Relaxed structures from a DFT study of these cases:
- pseudomorphic Hf on bare MgO(100)
- Hf (P63/mmc)

They can include metastable forms and reference structures, such as a clean host or a free molecule. Learned potentials proposed many of the starting structures, and made any amorphous part.

Whole layers (HfMg3O3, net moment 1.3 μB), relaxed in r2SCAN+rVV10 with the first 2 atoms held:
7
Lattice="2.9664 0 0 0 2.9664 0 0 0 26.2" pbc="T T F"
O 0 0 2
Mg 1.483 1.483 2.04
Mg 0 0 4.111
O 1.483 1.483 4.131
O 0 0 6.216
Mg 1.483 1.483 6.233
Hf 0 0 8.488

Whole layers (HfMg3O3, net moment 1.3 μB), relaxed in r2SCAN+rVV10 with the first 2 atoms held:
7
Lattice="2.9664 0 0 0 2.9664 0 0 0 26.2" pbc="T T F"
O 0 0 2
Mg 1.483 1.483 2.04
Mg 0 0 4.121
O 1.483 1.483 4.122
O 0 0 6.237
Mg 1.483 1.483 6.211
Hf 1.483 1.483 10.342

Whole layers (HfMg3O3, net moment 0.6 μB), relaxed in r2SCAN+rVV10 with the first 2 atoms held:
7
Lattice="2.9664 0 0 0 2.9664 0 0 0 26.2" pbc="T T F"
O 0 0 2
Mg 1.483 1.483 2.04
Mg 0 0 4.118
O 1.483 1.483 4.122
O 0 0 6.236
Mg 1.483 1.483 6.218
Hf 1.483 0 8.906

Whole layers (HfMg3O3, net moment 0.6 μB), relaxed in PBEsol with the first 2 atoms held:
7
Lattice="2.9664 0 0 0 2.9664 0 0 0 26.2" pbc="T T F"
O 0 0 2
Mg 1.483 1.483 2.04
Mg 0 0 4.125
O 1.483 1.483 4.145
O 0 0 6.247
Mg 1.483 1.483 6.262
Hf 0 0 8.518

Whole layers (HfMg3O3, net moment 0.5 μB), relaxed in rev-vdW-DF2 with the first 2 atoms held:
7
Lattice="2.9664 0 0 0 2.9664 0 0 0 26.2" pbc="T T F"
O 0 0 2
Mg 1.483 1.483 2.04
Mg 0 0 4.139
O 1.483 1.483 4.163
O 0 0 6.278
Mg 1.483 1.483 6.29
Hf 0 0 8.587

Whole layers (Hf2Mg3O3, net moment 0.5 μB), relaxed in r2SCAN+rVV10 with the first 2 atoms held:
8
Lattice="2.9664 0 0 0 2.9664 0 0 0 26.2" pbc="T T F"
O 0 0 2
Mg 1.483 1.483 2.04
Mg 0 0 4.115
O 1.483 1.483 4.128
O 0 0 6.218
Mg 1.483 1.483 6.229
Hf 0 0 8.644
Hf 1.483 1.483 10.8

Whole layers (Hf2Mg3O3, net moment 0.2 μB), relaxed in r2SCAN+rVV10 with the first 2 atoms held:
8
Lattice="2.9664 0 0 0 2.9664 0 0 0 26.2" pbc="T T F"
O 0 0 2
Mg 1.483 1.483 2.04
Mg 0 0 4.119
O 1.483 1.483 4.124
O 0 0 6.235
Mg 1.483 1.483 6.219
Hf 1.483 0 9.279
Hf 0 1.483 11.346

Whole layers (Hf2Mg3O3), relaxed in r2SCAN+rVV10 with the first 2 atoms held:
8
Lattice="2.9664 0 0 0 2.9664 0 0 0 26.2" pbc="T T F"
O 0 0 2
Mg 1.483 1.483 2.04
Mg 0 0 4.12
O 1.483 1.483 4.122
O 0 0 6.237
Mg 1.483 1.483 6.21
Hf 1.483 1.483 10.209
Hf 0 0 12.268

Whole layers (Hf2Mg3O3, net moment 0.3 μB), relaxed in PBEsol with the first 2 atoms held:
8
Lattice="2.9664 0 0 0 2.9664 0 0 0 26.2" pbc="T T F"
O 0 0 2
Mg 1.483 1.483 2.04
Mg 0 0 4.127
O 1.483 1.483 4.143
O 0 0 6.25
Mg 1.483 1.483 6.26
Hf 0 0 8.664
Hf 1.483 1.483 10.804

Whole layers (Hf2Mg3O3, net moment 0.2 μB), relaxed in rev-vdW-DF2 with the first 2 atoms held:
8
Lattice="2.9664 0 0 0 2.9664 0 0 0 26.2" pbc="T T F"
O 0 0 2
Mg 1.483 1.483 2.04
Mg 0 0 4.142
O 1.483 1.483 4.161
O 0 0 6.282
Mg 1.483 1.483 6.29
Hf 0 0 8.73
Hf 1.483 1.483 10.898

Whole layers (Hf3Mg3O3, net moment 0.5 μB), relaxed in r2SCAN+rVV10 with the first 2 atoms held:
9
Lattice="2.9664 0 0 0 2.9664 0 0 0 26.2" pbc="T T F"
O 0 0 2
Mg 1.483 1.483 2.04
Mg 0 0 4.116
O 1.483 1.483 4.125
O 0 0 6.215
Mg 1.483 1.483 6.23
Hf 0 0 8.596
Hf 1.483 1.483 10.924
Hf 0 0 13.121

Whole layers (Hf3Mg3O3, net moment 0.4 μB), relaxed in r2SCAN+rVV10 with the first 2 atoms held:
9
Lattice="2.9664 0 0 0 2.9664 0 0 0 26.2" pbc="T T F"
O 0 0 2
Mg 1.483 1.483 2.04
Mg 0 0 4.119
O 1.483 1.483 4.123
O 0 0 6.233
Mg 1.483 1.483 6.22
Hf 1.483 0 9.154
Hf 0 1.483 11.389
Hf 1.483 0 13.607

Whole layers (Hf3Mg3O3), relaxed in r2SCAN+rVV10 with the first 2 atoms held:
9
Lattice="2.9664 0 0 0 2.9664 0 0 0 26.2" pbc="T T F"
O 0 0 2
Mg 1.483 1.483 2.04
Mg 0 0 4.12
O 1.483 1.483 4.122
O 0 0 6.237
Mg 1.483 1.483 6.21
Hf 1.483 1.483 10.266
Hf 0 0 12.483
Hf 1.483 1.483 14.706

Whole layers (Hf3Mg3O3), relaxed in PBEsol with the first 2 atoms held:
9
Lattice="2.9664 0 0 0 2.9664 0 0 0 26.2" pbc="T T F"
O 0 0 2
Mg 1.483 1.483 2.04
Mg 0 0 4.128
O 1.483 1.483 4.141
O 0 0 6.247
Mg 1.483 1.483 6.261
Hf 0 0 8.6
Hf 1.483 1.483 10.942
Hf 0 0 13.086

Whole layers (Hf3Mg3O3), relaxed in rev-vdW-DF2 with the first 2 atoms held:
9
Lattice="2.9664 0 0 0 2.9664 0 0 0 26.2" pbc="T T F"
O 0 0 2
Mg 1.483 1.483 2.04
Mg 0 0 4.143
O 1.483 1.483 4.16
O 0 0 6.279
Mg 1.483 1.483 6.289
Hf 0 0 8.662
Hf 1.483 1.483 11.041
Hf 0 0 13.211
